Relaxed structures from a DFT study of Ir(CH2CHCH2)2 adsorbed on Si-terminated IrSi(011) (axes b < a < c)

They can include metastable forms and reference structures, such as a clean host or a free molecule. Learned potentials proposed many of the starting structures, and made any amorphous part.

A slab (C6H10Ir49Si48), relaxed in rev-vdW-DF2 with the first 48 atoms held:
113
Lattice="13.176 0 0 -5.5698 11.9409 0 0 0 25" pbc="T T F"
Si 6.923 2.416 6
Si -0.296 2.818 6
Si 2.237 5.401 6
Si 8.194 5.803 6
Si -2.449 8.386 6
Si 3.507 8.788 6
Si 6.04 11.371 6
Si -1.179 11.774 6
Ir 0.398 0.6 6.788
Ir 4.62 2.107 6.788
Ir 8.888 3.585 6.788
Ir -0.066 5.092 6.788
Ir 4.201 6.571 6.788
Ir 8.423 8.078 6.788
Ir -0.485 9.556 6.788
Ir 3.737 11.063 6.788
Ir 6.696 0.194 7.05
Ir 10.963 1.672 7.05
Ir 2.009 3.179 7.05
Ir 6.277 4.657 7.05
Ir -2.677 6.164 7.05
Ir 1.59 7.643 7.05
Ir 5.812 9.15 7.05
Ir -3.096 10.628 7.05
Si 2.703 0.961 7.837
Si 8.66 1.364 7.837
Si 11.193 3.947 7.837
Si 3.973 4.349 7.837
Si 6.506 6.932 7.837
Si -0.713 7.334 7.837
Si 1.82 9.917 7.837
Si 7.777 10.319 7.837
Si 12.434 0.724 8.916
Si 5.215 1.126 8.916
Si 7.747 3.709 8.916
Si 0.528 4.111 8.916
Si 3.061 6.694 8.916
Si 9.018 7.096 8.916
Si -1.625 9.68 8.916
Si 4.331 10.082 8.916
Ir 10.131 0.415 9.704
Ir 1.222 1.894 9.704
Ir 5.444 3.401 9.704
Ir 9.712 4.879 9.704
Ir 0.758 6.386 9.704
Ir 5.025 7.864 9.704
Ir -3.929 9.371 9.704
Ir 0.339 10.849 9.704
Ir 7.525 1.501 9.913
Ir -1.372 2.983 9.909
Ir 2.827 4.476 9.898
Ir 7.114 5.959 9.897
Ir -1.85 7.474 9.915
Ir 2.452 8.976 9.933
Ir -2.267 11.926 9.916
Ir 6.622 10.423 9.965
Si 3.512 2.263 10.735
Si 9.503 2.66 10.716
Si -1.179 5.259 10.735
Si 4.817 5.644 10.695
Si 0.144 8.623 10.723
Si 7.287 8.233 10.767
Si 2.639 11.238 10.751
Si -4.563 11.599 10.766
Si 5.297 11.386 11.835
Si 0.114 2.105 11.877
Si 6.122 2.452 11.871
Si 8.6 5.132 11.867
Si 1.441 5.461 11.868
Si 4.061 8.079 11.942
Si -3.24 8.452 11.868
Si -0.784 11.073 11.874
Ir 10.975 1.809 12.501
Ir 6.282 4.797 12.494
Ir 1.638 7.807 12.541
Ir 6.852 0.24 12.579
Ir 2.159 3.248 12.574
Ir -2.532 6.241 12.581
Ir -3.072 10.781 12.611
Ir 3.68 5.828 12.716
Ir 4.199 1.323 12.794
Ir 8.352 2.875 12.765
Ir -0.491 4.311 12.785
Ir 7.969 7.293 12.795
Ir -0.995 8.82 12.779
Ir 3.349 10.237 12.802
Ir 7.514 11.815 12.879
Ir 5.948 9.266 13.044
Si 1.88 1.046 13.412
Si 4.418 3.619 13.406
Si 10.35 4.003 13.385
Si -0.254 6.597 13.391
Si 0.974 9.98 13.398
Si 8.985 0.715 13.471
Si 8.301 9.549 13.468
Si 5.685 6.854 13.642
Ir 5.097 11.517 14.535
C 5.636 8.854 15.218
H 3.548 9.373 15.217
H 12.31 1.698 15.315
C 5.421 7.351 15.436
C 4.515 9.769 15.578
C 12.268 0.694 15.739
H 6.571 9.173 15.699
H 4.4 7.114 15.775
H 0.052 0.21 15.924
H 9.759 1.845 15.893
H 6.147 6.912 16.137
C 9.857 0.796 16.187
C 11.156 0.282 16.504
H 8.997 0.386 16.721
H 4.417 9.949 16.663
H 5.7 11.418 17.233

A slab (C6H10Ir49Si48), relaxed in rev-vdW-DF2 with the first 48 atoms held:
113
Lattice="13.176 0 0 -5.5698 11.9409 0 0 0 25" pbc="T T F"
Si 6.923 2.416 6
Si -0.296 2.818 6
Si 2.237 5.401 6
Si 8.194 5.803 6
Si -2.449 8.386 6
Si 3.507 8.788 6
Si 6.04 11.371 6
Si -1.179 11.774 6
Ir 0.398 0.6 6.788
Ir 4.62 2.107 6.788
Ir 8.888 3.585 6.788
Ir -0.066 5.092 6.788
Ir 4.201 6.571 6.788
Ir 8.423 8.078 6.788
Ir -0.485 9.556 6.788
Ir 3.737 11.063 6.788
Ir 6.696 0.194 7.05
Ir 10.963 1.672 7.05
Ir 2.009 3.179 7.05
Ir 6.277 4.657 7.05
Ir -2.677 6.164 7.05
Ir 1.59 7.643 7.05
Ir 5.812 9.15 7.05
Ir -3.096 10.628 7.05
Si 2.703 0.961 7.837
Si 8.66 1.364 7.837
Si 11.193 3.947 7.837
Si 3.973 4.349 7.837
Si 6.506 6.932 7.837
Si -0.713 7.334 7.837
Si 1.82 9.917 7.837
Si 7.777 10.319 7.837
Si 12.434 0.724 8.916
Si 5.215 1.126 8.916
Si 7.747 3.709 8.916
Si 0.528 4.111 8.916
Si 3.061 6.694 8.916
Si 9.018 7.096 8.916
Si -1.625 9.68 8.916
Si 4.331 10.082 8.916
Ir 10.131 0.415 9.704
Ir 1.222 1.894 9.704
Ir 5.444 3.401 9.704
Ir 9.712 4.879 9.704
Ir 0.758 6.386 9.704
Ir 5.025 7.864 9.704
Ir -3.929 9.371 9.704
Ir 0.339 10.849 9.704
Ir 7.523 1.505 9.911
Ir -1.377 2.972 9.909
Ir 2.841 4.491 9.915
Ir 7.122 5.966 9.933
Ir -1.851 7.474 9.912
Ir 2.426 8.943 9.916
Ir 6.638 10.474 9.917
Ir -2.259 11.93 9.913
Si 3.509 2.273 10.742
Si 9.508 2.642 10.739
Si -1.17 5.252 10.734
Si 7.32 8.268 10.674
Si 0.13 8.617 10.739
Si 2.623 11.229 10.726
Si -4.531 11.595 10.724
Si 4.819 5.627 10.756
Si 0.102 2.133 11.88
Si 6.117 2.469 11.885
Si 8.581 5.058 11.87
Si 1.446 5.462 11.885
Si 3.902 8.07 11.898
Si -3.281 8.436 11.891
Si -0.806 11.066 11.882
Si 5.227 11.428 11.86
Ir 5.961 9.214 12.488
Ir 6.825 0.253 12.57
Ir 10.97 1.821 12.584
Ir 2.153 3.252 12.595
Ir 6.264 4.783 12.588
Ir -2.542 6.218 12.562
Ir 1.589 7.798 12.593
Ir -3.112 10.762 12.603
Ir 7.931 7.227 12.67
Ir 7.469 11.811 12.738
Ir 4.175 1.311 12.791
Ir 8.362 2.841 12.8
Ir -0.499 4.309 12.795
Ir 3.681 5.85 12.817
Ir -1.028 8.821 12.793
Ir 3.289 10.271 12.779
Si 9.085 0.605 13.413
Si 1.833 1.022 13.404
Si 4.403 3.589 13.425
Si 10.341 4.013 13.422
Si -0.292 6.59 13.408
Si 0.95 9.986 13.409
Si 5.665 6.973 13.507
Si 8.166 9.567 13.464
Ir 6.877 8.319 15.096
H 4.126 8.816 15.13
H -3.535 7.828 15.215
H 5.729 10.841 15.178
H 8.022 5.807 15.329
C 4.767 8.383 15.905
C 8.988 8.302 15.953
C 6.266 10.311 15.966
C 7.475 6.386 16.076
H 4.374 7.483 16.383
H -3.807 9.227 16.39
H 7.036 10.889 16.483
H 6.692 5.838 16.605
C 5.642 9.23 16.644
C 8.092 7.498 16.713
H 7.784 7.81 17.714
H 5.929 8.97 17.666

A slab (C6H10Ir49Si48), relaxed in rev-vdW-DF2 with the first 48 atoms held:
113
Lattice="13.176 0 0 -5.5698 11.9409 0 0 0 25" pbc="T T F"
Si 6.923 2.416 6
Si -0.296 2.818 6
Si 2.237 5.401 6
Si 8.194 5.803 6
Si -2.449 8.386 6
Si 3.507 8.788 6
Si 6.04 11.371 6
Si -1.179 11.774 6
Ir 0.398 0.6 6.788
Ir 4.62 2.107 6.788
Ir 8.888 3.585 6.788
Ir -0.066 5.092 6.788
Ir 4.201 6.571 6.788
Ir 8.423 8.078 6.788
Ir -0.485 9.556 6.788
Ir 3.737 11.063 6.788
Ir 6.696 0.194 7.05
Ir 10.963 1.672 7.05
Ir 2.009 3.179 7.05
Ir 6.277 4.657 7.05
Ir -2.677 6.164 7.05
Ir 1.59 7.643 7.05
Ir 5.812 9.15 7.05
Ir -3.096 10.628 7.05
Si 2.703 0.961 7.837
Si 8.66 1.364 7.837
Si 11.193 3.947 7.837
Si 3.973 4.349 7.837
Si 6.506 6.932 7.837
Si -0.713 7.334 7.837
Si 1.82 9.917 7.837
Si 7.777 10.319 7.837
Si 12.434 0.724 8.916
Si 5.215 1.126 8.916
Si 7.747 3.709 8.916
Si 0.528 4.111 8.916
Si 3.061 6.694 8.916
Si 9.018 7.096 8.916
Si -1.625 9.68 8.916
Si 4.331 10.082 8.916
Ir 10.131 0.415 9.704
Ir 1.222 1.894 9.704
Ir 5.444 3.401 9.704
Ir 9.712 4.879 9.704
Ir 0.758 6.386 9.704
Ir 5.025 7.864 9.704
Ir -3.929 9.371 9.704
Ir 0.339 10.849 9.704
Ir 7.52 1.506 9.9
Ir -1.374 2.979 9.924
Ir 2.837 4.491 9.895
Ir 7.11 5.962 9.912
Ir -1.855 7.47 9.912
Ir 2.438 8.957 9.932
Ir -2.261 11.926 9.905
Ir 6.66 10.47 9.972
Si 3.51 2.274 10.69
Si 9.49 2.667 10.726
Si -1.181 5.261 10.726
Si 4.825 5.623 10.735
Si 0.132 8.614 10.716
Si 2.616 11.245 10.701
Si 7.304 8.233 10.774
Si -4.564 11.627 10.77
Si 5.224 11.363 11.818
Si 0.12 2.029 11.92
Si 6.131 2.473 11.869
Si 8.576 5.116 11.89
Si 1.435 5.427 11.87
Si 3.926 8.027 11.861
Si -3.269 8.42 11.879
Si -0.812 11.018 11.856
Ir 6.832 0.222 12.534
Ir 10.927 1.76 12.514
Ir 2.162 3.209 12.503
Ir 1.575 7.754 12.55
Ir -3.147 10.791 12.515
Ir 6.279 4.8 12.591
Ir -2.538 6.205 12.584
Ir 4.205 1.272 12.698
Ir -0.505 4.251 12.746
Ir 5.919 9.196 12.729
Ir 3.278 10.179 12.698
Ir 8.342 2.845 12.784
Ir 3.669 5.808 12.785
Ir 7.988 7.302 12.837
Ir -1.033 8.797 12.757
Ir 7.379 11.782 13.004
Si 8.994 0.633 13.437
Si 4.382 3.555 13.399
Si 10.34 3.977 13.387
Si -0.284 6.542 13.402
Si 5.639 6.959 13.445
Si 0.943 9.958 13.397
Si 8.24 9.575 13.484
Si 2.004 1.006 13.568
Ir 5.057 11.324 14.553
H -0.405 1.926 14.73
C -0.057 0.908 14.952
C 1.408 0.933 15.345
H 3.442 9.207 15.271
C 4.348 9.598 15.744
H 2.496 11.679 15.707
C 12.148 0.197 15.81
H -3.837 11.928 15.806
H 1.671 1.788 15.989
H 5.098 8.846 15.994
C 3.504 11.884 16.08
H 7.057 11.306 16.354
H 11.661 0.883 16.527
C 4.327 10.798 16.501
H 9.192 0.906 16.584
H 5.052 10.949 17.303

A slab (C6H10Ir49Si48), relaxed in rev-vdW-DF2 with the first 48 atoms held:
113
Lattice="13.176 0 0 -5.5698 11.9409 0 0 0 25" pbc="T T F"
Si 6.923 2.416 6
Si -0.296 2.818 6
Si 2.237 5.401 6
Si 8.194 5.803 6
Si -2.449 8.386 6
Si 3.507 8.788 6
Si 6.04 11.371 6
Si -1.179 11.774 6
Ir 0.398 0.6 6.788
Ir 4.62 2.107 6.788
Ir 8.888 3.585 6.788
Ir -0.066 5.092 6.788
Ir 4.201 6.571 6.788
Ir 8.423 8.078 6.788
Ir -0.485 9.556 6.788
Ir 3.737 11.063 6.788
Ir 6.696 0.194 7.05
Ir 10.963 1.672 7.05
Ir 2.009 3.179 7.05
Ir 6.277 4.657 7.05
Ir -2.677 6.164 7.05
Ir 1.59 7.643 7.05
Ir 5.812 9.15 7.05
Ir -3.096 10.628 7.05
Si 2.703 0.961 7.837
Si 8.66 1.364 7.837
Si 11.193 3.947 7.837
Si 3.973 4.349 7.837
Si 6.506 6.932 7.837
Si -0.713 7.334 7.837
Si 1.82 9.917 7.837
Si 7.777 10.319 7.837
Si 12.434 0.724 8.916
Si 5.215 1.126 8.916
Si 7.747 3.709 8.916
Si 0.528 4.111 8.916
Si 3.061 6.694 8.916
Si 9.018 7.096 8.916
Si -1.625 9.68 8.916
Si 4.331 10.082 8.916
Ir 10.131 0.415 9.704
Ir 1.222 1.894 9.704
Ir 5.444 3.401 9.704
Ir 9.712 4.879 9.704
Ir 0.758 6.386 9.704
Ir 5.025 7.864 9.704
Ir -3.929 9.371 9.704
Ir 0.339 10.849 9.704
Ir 7.525 1.514 9.933
Ir -1.361 2.981 9.92
Ir 2.834 4.486 9.909
Ir 7.114 5.959 9.911
Ir -1.852 7.473 9.913
Ir 2.427 8.951 9.915
Ir 6.636 10.456 9.914
Ir -2.257 11.931 9.911
Si 3.503 2.27 10.738
Si 9.529 2.667 10.675
Si -1.194 5.273 10.726
Si 4.812 5.638 10.733
Si 7.312 8.238 10.739
Si 0.135 8.618 10.741
Si -4.551 11.601 10.722
Si 2.624 11.222 10.754
Si 0.098 2.104 11.862
Si 6.083 2.45 11.868
Si 8.589 5.069 11.89
Si 1.445 5.469 11.881
Si 3.896 8.095 11.885
Si -3.25 8.423 11.882
Si -0.792 11.062 11.884
Si 5.221 11.425 11.899
Ir 10.956 1.833 12.491
Ir 6.817 0.231 12.575
Ir 2.141 3.246 12.584
Ir 6.266 4.802 12.559
Ir -2.55 6.206 12.602
Ir 1.594 7.801 12.593
Ir 5.953 9.213 12.593
Ir -3.098 10.766 12.567
Ir 8.32 2.777 12.665
Ir -0.505 4.293 12.741
Ir 4.169 1.313 12.796
Ir 3.673 5.845 12.793
Ir 7.986 7.273 12.792
Ir -1.019 8.814 12.79
Ir 3.304 10.283 12.817
Ir 7.477 11.797 12.772
Si 1.84 1.022 13.404
Si 4.393 3.603 13.421
Si -0.292 6.568 13.404
Si 5.652 6.997 13.407
Si 8.206 9.558 13.41
Si 0.95 9.984 13.424
Si 9.055 0.615 13.514
Si 10.336 3.987 13.47
H 12.389 1.297 15.079
Ir 9.732 2.297 15.111
H 6.973 2.042 15.341
H 7.89 4.382 15.306
H -0.912 3.663 15.815
C 11.684 1.582 15.867
H 5.161 11.581 15.871
C 7.767 1.795 16.05
C 8.646 4.05 16.023
C 10.699 0.649 16.289
C 11.579 2.937 16.26
H 7.681 0.809 16.511
H 9.259 4.843 16.457
C 8.443 2.84 16.747
H 11.187 3.196 17.247
H 10.259 0.731 17.286
H 8.881 2.681 17.736

A slab (C6H10Ir49Si48), relaxed in rev-vdW-DF2 with the first 48 atoms held:
113
Lattice="13.176 0 0 -5.5698 11.9409 0 0 0 25" pbc="T T F"
Si 6.923 2.416 6
Si -0.296 2.818 6
Si 2.237 5.401 6
Si 8.194 5.803 6
Si -2.449 8.386 6
Si 3.507 8.788 6
Si 6.04 11.371 6
Si -1.179 11.774 6
Ir 0.398 0.6 6.788
Ir 4.62 2.107 6.788
Ir 8.888 3.585 6.788
Ir -0.066 5.092 6.788
Ir 4.201 6.571 6.788
Ir 8.423 8.078 6.788
Ir -0.485 9.556 6.788
Ir 3.737 11.063 6.788
Ir 6.696 0.194 7.05
Ir 10.963 1.672 7.05
Ir 2.009 3.179 7.05
Ir 6.277 4.657 7.05
Ir -2.677 6.164 7.05
Ir 1.59 7.643 7.05
Ir 5.812 9.15 7.05
Ir -3.096 10.628 7.05
Si 2.703 0.961 7.837
Si 8.66 1.364 7.837
Si 11.193 3.947 7.837
Si 3.973 4.349 7.837
Si 6.506 6.932 7.837
Si -0.713 7.334 7.837
Si 1.82 9.917 7.837
Si 7.777 10.319 7.837
Si 12.434 0.724 8.916
Si 5.215 1.126 8.916
Si 7.747 3.709 8.916
Si 0.528 4.111 8.916
Si 3.061 6.694 8.916
Si 9.018 7.096 8.916
Si -1.625 9.68 8.916
Si 4.331 10.082 8.916
Ir 10.131 0.415 9.704
Ir 1.222 1.894 9.704
Ir 5.444 3.401 9.704
Ir 9.712 4.879 9.704
Ir 0.758 6.386 9.704
Ir 5.025 7.864 9.704
Ir -3.929 9.371 9.704
Ir 0.339 10.849 9.704
Ir 7.526 1.508 9.916
Ir -1.369 2.989 9.933
Ir 2.835 4.483 9.912
Ir 7.114 5.953 9.905
Ir -1.853 7.473 9.915
Ir 2.444 8.982 9.949
Ir 6.634 10.446 9.889
Ir -2.266 11.927 9.911
Si 3.52 2.264 10.739
Si 9.498 2.663 10.741
Si -1.183 5.269 10.74
Si 4.832 5.625 10.729
Si 7.323 8.23 10.727
Si 0.131 8.627 10.725
Si 2.614 11.253 10.745
Si -4.577 11.604 10.753
Si 5.263 11.426 11.798
Si 0.112 2.103 11.879
Si 6.137 2.48 11.895
Si 8.582 5.109 11.892
Si 1.438 5.449 11.872
Si 3.942 8.033 11.88
Si -3.257 8.437 11.881
Si -0.783 11.077 11.882
Ir 10.975 1.788 12.531
Ir 6.857 0.244 12.61
Ir 2.155 3.238 12.58
Ir 6.277 4.825 12.583
Ir -2.545 6.231 12.589
Ir 1.592 7.789 12.557
Ir 5.932 9.248 12.568
Ir -3.106 10.781 12.57
Ir 3.67 5.828 12.749
Ir 4.2 1.322 12.798
Ir 8.372 2.846 12.809
Ir -0.503 4.301 12.781
Ir 7.947 7.29 12.797
Ir -1.017 8.827 12.776
Ir 3.338 10.218 12.775
Ir 7.481 11.794 12.892
Si 1.869 1.034 13.418
Si 4.414 3.614 13.427
Si 10.345 4.006 13.412
Si -0.282 6.588 13.404
Si 8.212 9.549 13.423
Si 0.97 9.978 13.41
Si 9.032 0.64 13.493
Si 5.641 7.009 13.617
Ir 5.19 11.29 14.526
H 3.298 8.161 14.989
H 11.981 1.711 15.4
C 5.248 7.392 15.515
C 4.237 8.432 15.491
H -5.321 11.659 15.738
C 11.579 0.824 15.896
H 4.837 6.43 15.864
H 9.562 1.601 15.977
C 4.329 9.728 16.012
H 6.17 7.658 16.051
C 6.813 11.608 16.053
C 10.186 0.726 16.182
H 3.359 10.214 16.166
H 5.039 9.851 16.834
H 6.61 10.899 16.858
H 9.836 0.111 17.012

A slab (C6H10Ir49Si48), relaxed in rev-vdW-DF2 with the first 48 atoms held:
113
Lattice="13.176 0 0 -5.5698 11.9409 0 0 0 25" pbc="T T F"
Si 6.923 2.416 6
Si -0.296 2.818 6
Si 2.237 5.401 6
Si 8.194 5.803 6
Si -2.449 8.386 6
Si 3.507 8.788 6
Si 6.04 11.371 6
Si -1.179 11.774 6
Ir 0.398 0.6 6.788
Ir 4.62 2.107 6.788
Ir 8.888 3.585 6.788
Ir -0.066 5.092 6.788
Ir 4.201 6.571 6.788
Ir 8.423 8.078 6.788
Ir -0.485 9.556 6.788
Ir 3.737 11.063 6.788
Ir 6.696 0.194 7.05
Ir 10.963 1.672 7.05
Ir 2.009 3.179 7.05
Ir 6.277 4.657 7.05
Ir -2.677 6.164 7.05
Ir 1.59 7.643 7.05
Ir 5.812 9.15 7.05
Ir -3.096 10.628 7.05
Si 2.703 0.961 7.837
Si 8.66 1.364 7.837
Si 11.193 3.947 7.837
Si 3.973 4.349 7.837
Si 6.506 6.932 7.837
Si -0.713 7.334 7.837
Si 1.82 9.917 7.837
Si 7.777 10.319 7.837
Si 12.434 0.724 8.916
Si 5.215 1.126 8.916
Si 7.747 3.709 8.916
Si 0.528 4.111 8.916
Si 3.061 6.694 8.916
Si 9.018 7.096 8.916
Si -1.625 9.68 8.916
Si 4.331 10.082 8.916
Ir 10.131 0.415 9.704
Ir 1.222 1.894 9.704
Ir 5.444 3.401 9.704
Ir 9.712 4.879 9.704
Ir 0.758 6.386 9.704
Ir 5.025 7.864 9.704
Ir -3.929 9.371 9.704
Ir 0.339 10.849 9.704
Ir 7.521 1.494 9.915
Ir 11.792 2.961 9.898
Ir 2.853 4.523 9.93
Ir 7.11 5.962 9.913
Ir -1.852 7.474 9.896
Ir 6.646 10.468 9.906
Ir -2.259 11.933 9.916
Ir 2.402 8.914 9.963
Si 3.507 2.284 10.727
Si 9.496 2.647 10.737
Si -1.166 5.26 10.691
Si 4.819 5.648 10.749
Si 7.326 8.246 10.711
Si -4.55 11.604 10.735
Si 0.137 8.59 10.767
Si 2.627 11.216 10.768
Si 3.83 8.126 11.841
Si 0.097 2.124 11.868
Si 6.121 2.479 11.875
Si 8.563 5.093 11.873
Si 1.362 5.605 11.947
Si -3.23 8.471 11.866
Si -0.785 11.091 11.869
Si 5.219 11.45 11.876
Ir 2.138 3.296 12.547
Ir -2.556 6.23 12.49
Ir 5.933 9.232 12.483
Ir 6.828 0.285 12.611
Ir 10.963 1.839 12.576
Ir 6.25 4.82 12.573
Ir -3.087 10.794 12.581
Ir -0.524 4.306 12.71
Ir 4.17 1.338 12.785
Ir 8.355 2.873 12.796
Ir 3.621 5.872 12.811
Ir 8 7.295 12.764
Ir -1.002 8.812 12.794
Ir 7.478 11.829 12.786
Ir 3.291 10.319 12.891
Ir 1.636 7.808 13.059
Si 9.091 0.656 13.43
Si 1.842 1.069 13.392
Si 4.385 3.615 13.403
Si 10.341 4.044 13.407
Si 8.184 9.581 13.378
Si 5.769 6.961 13.455
Si 0.903 10.069 13.459
Si -0.441 6.554 13.641
Ir 4.001 8.055 14.499
C 1.35 7.4 15.238
C 0.134 6.494 15.432
H 2.811 5.828 15.475
H 5.846 9.875 15.53
H 0.412 5.465 15.708
C 2.68 6.904 15.681
H 1.143 8.392 15.66
H 3.5 10.614 15.819
H 6.494 7.524 15.99
C 5.116 9.189 15.964
C 3.759 9.592 16.095
H -0.585 6.887 16.168
C 5.456 7.819 16.178
H 2.862 7.078 16.758
H 4.952 7.228 16.943
H 3.118 9.136 16.853
